Relaxed structures from a DFT study of a free-standing (111) film of 2 cation layers cut from polar orthorhombic (Pca21) ZrO2; polar axis c, with 4 H2O taken up on each face and 1 × (H⁺ taken off on the positive face and H⁺ added on the negative face) per 46 Å² cell

They can include metastable forms, forms that only their symmetry keeps from distorting, and reference structures, such as a clean host or a free molecule. Many lattices were held, and may come from another functional. Learned potentials proposed many of the starting structures, and made any amorphous part.

A film (16 H, 24 O and 8 Zr atoms), relaxed in r2SCAN+rVV10:
48
Lattice="7.1749 0 0 3.5716 6.3778 0 0 0 24.2" pbc="T T F"
H 2.961 5.107 6.989
H 4.896 1.756 7.097
O 3.401 4.369 7.425
H 7.896 3.172 7.46
H 2.325 3.334 7.459
H 5.855 4.88 7.489
O 5.722 1.81 7.592
O 1.54 2.692 7.685
H 5.915 2.812 7.662
H 0.531 0.445 7.874
O 6.428 4.25 7.938
O 0.956 0.119 8.676
O 8.776 5.757 8.942
O 3.672 2.539 9.234
Zr 3.451 4.705 9.53
Zr 1.852 1.729 9.744
Zr 5.268 1.274 9.815
O 6.969 2.466 9.887
Zr 7.211 4.591 9.859
O 3.304 0.238 10.375
O 9.055 3.724 10.557
O 5.171 4.499 10.634
O 6.502 0 11.026
O 1.629 1.438 11.801
O 4.583 1.994 11.793
O 7.333 4.704 12.148
Zr 3.398 0.402 12.508
Zr 8.791 3.304 12.747
Zr 5.372 3.723 12.664
Zr 7.167 0.257 12.881
O 3.261 4.465 12.892
O 6.896 2.361 13.236
O 5.37 5.768 13.323
O 5.125 0.213 13.873
O 2.723 1.846 14.017
H 5.145 1.024 14.403
H 3.426 2.344 14.49
O 4.853 3.323 14.75
O 8.538 4.145 14.843
H 8.518 5.126 14.778
H 4.288 4.052 15.036
H 1.398 0.705 15.122
O 0.462 0.477 15.264
H 7.846 3.792 15.452
H 7.263 1.276 15.7
H 5.906 3.06 15.704
O 6.737 2.832 16.297
H 6.494 2.996 17.211

A film (16 H, 24 O and 8 Zr atoms), relaxed in r2SCAN+rVV10:
48
Lattice="7.1749 0 0 3.5716 6.3778 0 0 0 24.2" pbc="T T F"
H 4.937 1.716 7.024
H 9.821 5.131 7.121
O 3.253 4.401 7.313
H 7.895 2.85 7.373
H 2.591 3.586 7.355
O 5.742 1.824 7.543
H 5.803 4.975 7.517
H 5.878 2.839 7.623
O 1.584 2.604 7.722
H 0.478 0.442 7.873
O 6.318 4.282 7.943
O 0.907 0.072 8.656
O 8.788 5.748 8.887
O 3.717 2.589 9.204
Zr 1.864 1.743 9.647
Zr 3.462 4.701 9.571
Zr 5.275 1.273 9.783
Zr 7.215 4.584 9.805
O 6.956 2.469 9.864
O 3.313 0.247 10.3
O 9.055 3.714 10.529
O 5.172 4.532 10.64
O 10.04 6.354 11.006
O 1.615 1.415 11.747
O 4.586 1.992 11.751
O 7.333 4.698 12.102
Zr 3.389 0.395 12.448
Zr 5.378 3.715 12.646
Zr 8.791 3.285 12.702
Zr 7.176 0.248 12.853
O 3.269 4.451 12.85
O 6.903 2.35 13.212
O 5.379 5.76 13.309
O 5.118 0.202 13.821
O 2.727 1.839 13.96
H 5.132 1.006 14.361
H 3.428 2.333 14.438
O 4.856 3.309 14.726
H 8.518 5.118 14.722
O 8.547 4.137 14.796
H 4.286 4.032 15.018
H 1.38 0.61 15.113
O 0.431 0.434 15.235
H 7.858 3.782 15.406
H 7.26 1.251 15.665
H 5.919 3.036 15.675
O 6.753 2.804 16.259
H 6.514 2.954 17.176

A film (16 H, 24 O and 8 Zr atoms), relaxed in r2SCAN+rVV10:
48
Lattice="7.1749 0 0 3.5716 6.3778 0 0 0 24.2" pbc="T T F"
H 2.951 5.097 6.982
H 4.868 1.767 7.11
O 3.391 4.363 7.426
H 7.88 3.157 7.475
H 2.303 3.306 7.466
H 5.863 4.88 7.491
O 5.698 1.813 7.599
O 1.522 2.673 7.7
H 5.901 2.814 7.667
H 0.577 0.434 7.868
O 6.426 4.241 7.94
O 0.969 0.108 8.688
O 8.763 5.759 8.943
O 3.654 2.524 9.251
Zr 3.433 4.7 9.521
Zr 5.255 1.267 9.817
Zr 1.835 1.723 9.785
O 6.957 2.457 9.898
Zr 7.208 4.587 9.862
O 3.287 0.222 10.404
O 9.042 3.737 10.56
O 5.159 4.458 10.627
O 10.113 6.361 11.009
O 1.631 1.477 11.845
O 4.61 1.952 11.799
O 7.285 4.669 12.138
Zr 3.4 0.388 12.542
Zr 5.346 3.722 12.604
Zr 8.761 3.325 12.804
Zr 7.115 0.281 12.884
O 3.303 4.395 12.911
O 6.861 2.369 13.279
O 5.34 5.768 13.309
O 5.135 0.119 13.762
O 2.734 1.823 14.069
H 8.596 5.687 14.328
H 3.433 2.241 14.594
O 4.86 3.543 14.922
O 8.481 4.119 14.857
H 1.385 0.67 15.114
H 4.659 4.471 15.124
O 0.472 0.368 15.286
H 9.356 4.101 15.261
H 5.622 3.257 15.506
H 7.231 1.138 15.73
H 7.61 3.357 15.731
O 6.932 2.802 16.311
H 7.022 3.103 17.218

A film (16 H, 24 O and 8 Zr atoms), relaxed in r2SCAN+rVV10:
48
Lattice="7.1749 0 0 3.5716 6.3778 0 0 0 24.2" pbc="T T F"
H 2.974 5.119 6.992
H 4.902 1.759 7.122
O 3.416 4.384 7.432
H 7.904 3.177 7.483
H 2.329 3.333 7.473
H 5.869 4.885 7.5
O 5.729 1.816 7.615
O 1.548 2.698 7.71
H 5.923 2.819 7.68
H 0.592 0.455 7.882
O 6.438 4.253 7.952
O 0.995 0.126 8.695
O 8.791 5.774 8.954
O 3.686 2.546 9.259
Zr 3.461 4.718 9.53
Zr 5.281 1.283 9.836
Zr 1.866 1.739 9.787
O 6.982 2.474 9.907
Zr 7.231 4.602 9.869
O 3.321 0.241 10.404
O 9.071 3.75 10.57
O 5.177 4.49 10.652
O 6.56 0.001 11.022
O 1.669 1.473 11.842
O 4.596 1.988 11.832
O 7.308 4.692 12.127
Zr 3.425 0.393 12.546
Zr 5.381 3.744 12.638
Zr 8.799 3.348 12.795
Zr 7.175 0.283 12.889
O 3.33 4.424 12.941
O 6.904 2.371 13.206
O 5.384 5.78 13.404
O 5.171 0.126 13.748
O 2.826 1.875 14.1
H 8.596 5.683 14.291
H 4.186 2.54 14.714
H 2.237 1.477 14.758
O 8.395 4.129 14.788
O 4.943 3.183 14.882
H 7.538 3.86 15.133
O 7.43 0.778 15.292
H 6.696 1.41 15.325
H 4.466 3.897 15.355
H 9.514 4.445 15.771
H 10.732 6.36 15.81
O 3.16 4.767 16.297
H 3.034 4.494 17.208

A film (16 H, 24 O and 8 Zr atoms), relaxed in r2SCAN+rVV10:
48
Lattice="7.1749 0 0 3.5716 6.3778 0 0 0 24" pbc="T T F"
H 3.675 5.093 6.995
H 6.656 4.655 7.257
O 3.527 4.318 7.546
H 5.095 2.773 7.556
O 5.709 2.035 7.748
H 6.629 2.392 7.72
H 8.992 3.469 7.695
H 8.777 5.932 7.923
O 6.317 5.018 8.077
O 8.257 3.115 8.234
H 5.188 6.065 8.287
O 0.909 0.174 8.815
O 8.857 5.871 8.88
O 3.618 2.525 9.298
Zr 3.504 4.706 9.604
Zr 1.803 1.765 9.811
Zr 7.222 4.527 9.878
Zr 5.228 1.415 9.972
O 6.921 2.48 10.203
O 3.391 0.199 10.459
O 9.094 3.812 10.681
O 5.193 4.432 10.665
O 9.981 6.338 11.083
O 1.658 1.466 11.852
O 4.552 2.023 11.895
O 7.3 4.663 12.242
Zr 3.404 0.377 12.566
Zr 8.786 3.306 12.816
Zr 5.393 3.723 12.779
Zr 7.118 0.243 12.932
O 3.286 4.4 13.07
O 6.883 2.29 13.297
O 5.337 5.805 13.279
O 5.097 0.107 13.919
O 2.706 1.833 14.134
H 5.102 0.699 14.704
H 3.32 2.318 14.699
H 8.378 5.039 14.779
O 5.385 3.735 14.937
O 8.213 4.073 14.919
H 7.242 3.964 15.05
H 1.292 0.885 15.2
H 4.894 4.509 15.244
O 0.479 0.352 15.304
H 7.003 0.889 15.805
H 5.397 2.536 15.781
O 5.444 1.585 16.186
H 4.945 1.573 17.005

A film (16 H, 24 O and 8 Zr atoms), relaxed in r2SCAN+rVV10:
48
Lattice="7.1749 0 0 3.5716 6.3778 0 0 0 24.2" pbc="T T F"
H 2.957 5.119 7.002
H 4.881 1.762 7.147
O 3.393 4.384 7.447
H 7.877 3.184 7.508
H 2.301 3.332 7.492
H 5.851 4.89 7.52
O 5.709 1.819 7.637
O 1.52 2.703 7.734
H 5.902 2.822 7.703
H 0.552 0.467 7.914
O 6.419 4.258 7.975
O 0.96 0.132 8.722
O 8.768 5.775 8.978
O 3.661 2.545 9.275
Zr 3.435 4.717 9.543
Zr 1.843 1.742 9.813
Zr 5.258 1.286 9.862
O 6.959 2.476 9.935
Zr 7.212 4.607 9.893
O 3.292 0.242 10.425
O 9.053 3.754 10.597
O 5.152 4.486 10.662
O 10.098 6.366 11.06
O 4.583 1.986 11.835
O 1.643 1.484 11.864
O 7.285 4.701 12.151
Zr 3.394 0.405 12.572
Zr 5.346 3.757 12.636
Zr 8.765 3.347 12.821
Zr 7.124 0.302 12.923
O 3.316 4.393 13.019
O 6.875 2.371 13.225
O 5.338 5.786 13.366
O 5.129 0.165 13.803
O 2.673 1.829 14.112
H 8.57 5.716 14.347
H 3.332 2.265 14.659
O 8.397 4.169 14.819
O 5.249 3.315 14.941
H 5.596 2.433 15.139
H 1.259 0.906 15.232
H 7.541 3.903 15.176
O 7.499 0.646 15.349
H 4.551 3.627 15.574
H 2.393 4.269 15.733
H 3.882 6.141 15.765
O 3.27 4.403 16.277
H 3.041 4.259 17.198
